Relaxed surfaces of CdZn4Se4S (Imm2)

Miller indices refer to the conventional cell with roughly a = 4.1 Å, b = 20.4 Å, c = 5.8 Å. A slab's termination, or an adsorbate's site, needn't be the most stable one. Unless it was free, the lattice is the bulk crystal's, which may come from another functional.

A (100) slab (9 Cd, 9 S, 36 Se and 36 Zn atoms), relaxed in r2SCAN+rVV10 with the first 30 atoms held:
90
Lattice="5.7005 0 0 0 20.036 0 0 0 30.4362" pbc="T T F"
S 4.143 0 13.211
Zn 2.936 1.987 13.211
Se 4.389 3.972 13.211
Zn 2.947 5.946 13.211
Se 4.396 7.914 13.211
Cd 2.826 10.018 13.211
Se 4.396 12.122 13.211
Zn 2.947 14.09 13.211
Se 4.389 16.064 13.211
Zn 2.936 18.049 13.211
Cd 5.676 0 15.218
Se 1.546 2.104 15.218
Zn 0.097 4.072 15.218
Se 1.539 6.046 15.218
Zn 0.086 8.031 15.218
S 1.293 10.018 15.218
Zn 0.086 12.005 15.218
Se 1.539 13.99 15.218
Zn 0.097 15.964 15.218
Se 1.546 17.932 15.218
S 4.143 0 17.225
Zn 2.936 1.987 17.225
Se 4.389 3.972 17.225
Zn 2.947 5.946 17.225
Se 4.396 7.914 17.225
Cd 2.826 10.018 17.225
Se 4.396 12.122 17.225
Zn 2.947 14.09 17.225
Se 4.389 16.064 17.225
Zn 2.936 18.049 17.225
Se 1.67 2.144 7.01
S 1.385 10.018 6.995
Se 1.67 17.892 7.01
Se 1.652 6.081 7.064
Se 1.652 13.955 7.064
Cd 0.39 0 7.622
Zn 0.513 4.097 7.704
Zn 0.48 8.063 7.66
Zn 0.48 11.973 7.66
Zn 0.513 15.939 7.704
Zn 2.919 1.994 9.084
Zn 2.931 5.969 9.128
Cd 2.82 10.018 9.064
Zn 2.931 14.067 9.128
Zn 2.919 18.042 9.084
S 4.142 0 9.174
Se 4.379 3.984 9.235
Se 4.396 7.928 9.241
Se 4.396 12.108 9.241
Se 4.379 16.052 9.235
Cd 5.674 0 11.215
Se 1.571 2.096 11.173
Zn 0.114 4.065 11.234
Se 1.555 6.046 11.195
Zn 0.11 8.041 11.24
S 1.335 10.018 11.167
Zn 0.11 11.995 11.24
Se 1.555 13.99 11.195
Zn 0.114 15.971 11.234
Se 1.571 17.94 11.173
Cd 5.674 0 19.221
Zn 0.114 4.065 19.202
Se 1.555 6.046 19.241
Zn 0.11 8.041 19.196
Zn 0.11 11.995 19.196
Se 1.555 13.99 19.241
Zn 0.114 15.971 19.202
Se 1.571 2.096 19.263
S 1.335 10.018 19.269
Se 1.571 17.94 19.263
Se 4.379 3.984 21.201
Se 4.396 7.928 21.195
Se 4.396 12.108 21.195
Se 4.379 16.052 21.201
S 4.142 0 21.262
Zn 2.931 5.969 21.308
Zn 2.931 14.067 21.308
Zn 2.919 1.994 21.352
Cd 2.82 10.018 21.373
Zn 2.919 18.042 21.352
Zn 0.513 4.097 22.732
Zn 0.513 15.939 22.732
Cd 0.39 0 22.814
Zn 0.48 8.063 22.776
Zn 0.48 11.973 22.776
Se 1.67 2.144 23.426
Se 1.652 6.081 23.372
S 1.385 10.018 23.441
Se 1.652 13.955 23.372
Se 1.67 17.892 23.426
